Relaxed crystal structures

Na14Cd2O9 (P-3), relaxed in r2SCAN:
{"group": "P-3", "cell": {"a": 6.728, "c": 9.375}, "sites": [["Na", "2c", 0, 0, 0.2539], ["Na", "6g", 0.041, 0.3583, 0.0922], ["Na", "6g", 0.0609, 0.6868, 0.4094], ["Cd", "2d", "1/3", "2/3", 0.7402], ["O", "1a", 0, 0, 0], ["O", "2d", "1/3", "2/3", 0.9752], ["O", "6g", 0.0388, 0.6948, 0.6598]]}

NaW2O6 (P4/mmm), relaxed in r2SCAN:
{"group": "P4/mmm", "cell": {"a": 3.832, "c": 7.67}, "sites": [["Na", "1a", 0, 0, 0], ["W", "2h", 0.5, 0.5, 0.2546], ["O", "1c", 0.5, 0.5, 0], ["O", "1d", 0.5, 0.5, 0.5], ["O", "4i", 0, 0.5, 0.2459]]}

Na4W5O16 (I4/mmm), relaxed in r2SCAN:
{"group": "I4/mmm", "cell": {"a": 3.836, "c": 40.829}, "sites": [["W", "2a", 0, 0, 0], ["W", "4e", 0, 0, 0.0965], ["W", "4e", 0, 0, 0.199], ["Na", "4e", 0.5, 0.5, 0.0492], ["Na", "4e", 0.5, 0.5, 0.152], ["O", "4c", 0, 0.5, 0], ["O", "4e", 0, 0, 0.0475], ["O", "8g", 0, 0.5, 0.0939], ["O", "4e", 0, 0, 0.1409], ["O", "8g", 0, 0.5, 0.19], ["O", "4e", 0, 0, 0.2401]]}

Na4Mo5O16 (I4/mmm), relaxed in r2SCAN:
{"group": "I4/mmm", "cell": {"a": 3.825, "c": 41.275}, "sites": [["Mo", "2a", 0, 0, 0], ["Mo", "4e", 0, 0, 0.0958], ["Mo", "4e", 0, 0, 0.1985], ["Na", "4e", 0.5, 0.5, 0.0485], ["Na", "4e", 0.5, 0.5, 0.1516], ["O", "4c", 0, 0.5, 0], ["O", "4e", 0, 0, 0.0464], ["O", "8g", 0, 0.5, 0.0924], ["O", "4e", 0, 0, 0.1389], ["O", "8g", 0, 0.5, 0.1888], ["O", "4e", 0, 0, 0.2386]]}

Na2Mo5O14 (Immm), no spin, relaxed in r2SCAN:
{"group": "Immm", "cell": {"a": 3.798, "b": 3.844, "c": 34.854}, "sites": [["Mo", "2a", 0, 0, 0], ["O", "2b", 0.5, 0, 0], ["O", "2d", 0, 0.5, 0], ["O", "4i", 0, 0, 0.0557], ["Na", "4i", 0.5, 0.5, 0.057], ["Mo", "4i", 0, 0, 0.1106], ["O", "4j", 0.5, 0, 0.11], ["O", "4j", 0, 0.5, 0.1133], ["Mo", "4j", 0, 0.5, 0.1882], ["O", "4i", 0, 0, 0.1705], ["O", "4i", 0.5, 0.5, 0.1799], ["O", "4j", 0, 0.5, 0.2357]]}

Na2Mo6O17 (Immm), relaxed in r2SCAN:
{"group": "Immm", "cell": {"a": 3.797, "b": 3.827, "c": 42.546}, "sites": [["Na", "4i", 0, 0, 0.4128], ["Mo", "4i", 0, 0, 0.0438], ["Mo", "4i", 0, 0, 0.1351], ["Mo", "4j", 0.5, 0, 0.3008], ["O", "2a", 0, 0, 0], ["O", "4i", 0, 0, 0.0913], ["O", "4i", 0, 0, 0.1847], ["O", "4i", 0, 0, 0.3074], ["O", "4j", 0.5, 0, 0.046], ["O", "4j", 0.5, 0, 0.1351], ["O", "4j", 0.5, 0, 0.2619], ["O", "4j", 0.5, 0, 0.3611], ["O", "4j", 0.5, 0, 0.4538]]}

Na2W5O15 (I4mm), no spin, relaxed in r2SCAN:
{"group": "I4mm", "cell": {"a": 3.806, "c": 39.97}, "sites": [["O", "4b", 0, 0.5, 0], ["W", "2a", 0, 0, 0.0023], ["O", "2a", 0, 0, 0.0482], ["Na", "2a", 0.5, 0.5, 0.0519], ["W", "2a", 0, 0, 0.0993], ["O", "4b", 0, 0.5, 0.0958], ["O", "2a", 0, 0, 0.145], ["W", "2a", 0, 0, 0.1941], ["O", "4b", 0, 0.5, 0.1935], ["O", "2a", 0, 0, 0.2405], ["Na", "2a", 0.5, 0.5, 0.245], ["W", "2a", 0, 0, 0.2955], ["O", "4b", 0, 0.5, 0.2881], ["O", "2a", 0, 0, 0.3385], ["W", "2a", 0, 0, 0.3971], ["O", "4b", 0, 0.5, 0.3902], ["O", "2a", 0, 0, 0.44]]}

Na2W5O16 (Fmm2), relaxed in r2SCAN:
{"group": "Fmm2", "cell": {"a": 5.428, "b": 39.829, "c": 5.443}, "sites": [["W", "4a", 0, 0, 0.028], ["W", "8c", 0, 0.0946, 0.0217], ["W", "8c", 0, 0.1977, 0.0014], ["Na", "8c", 0, 0.147, 0.5117], ["O", "8d", 0.2496, 0, 0.2382], ["O", "8c", 0, 0.0471, -0.0238], ["O", "16e", 0.251, 0.0946, 0.2379], ["O", "8c", 0, 0.1405, -0.0213], ["O", "16e", 0.252, 0.1895, 0.2325], ["O", "8c", 0, 0.24, -0.0084]]}

Na2Mo5O16 (Fmm2), relaxed in r2SCAN:
{"group": "Fmm2", "cell": {"a": 5.512, "b": 39.084, "c": 5.539}, "sites": [["Mo", "4a", 0, 0, 0.028], ["Mo", "8c", 0, 0.0947, 0.0273], ["Mo", "8c", 0, 0.1976, 0.0146], ["Na", "8c", 0, 0.1464, 0.5187], ["O", "8d", 0.2444, 0, 0.2237], ["O", "8c", 0, 0.0472, -0.0462], ["O", "16e", 0.2463, 0.0948, 0.2276], ["O", "8c", 0, 0.1404, -0.0415], ["O", "16e", 0.2497, 0.1896, 0.2203], ["O", "8c", 0, 0.24, -0.0172]]}

NaW2O6 (P4/mmm), relaxed in r2SCAN:
{"group": "P4/mmm", "cell": {"a": 5.421, "c": 3.834}, "sites": [["Na", "1a", 0, 0, 0], ["W", "2e", 0, 0.5, 0.5], ["O", "2f", 0, 0.5, 0], ["O", "4k", 0.2452, 0.2452, 0.5]]}
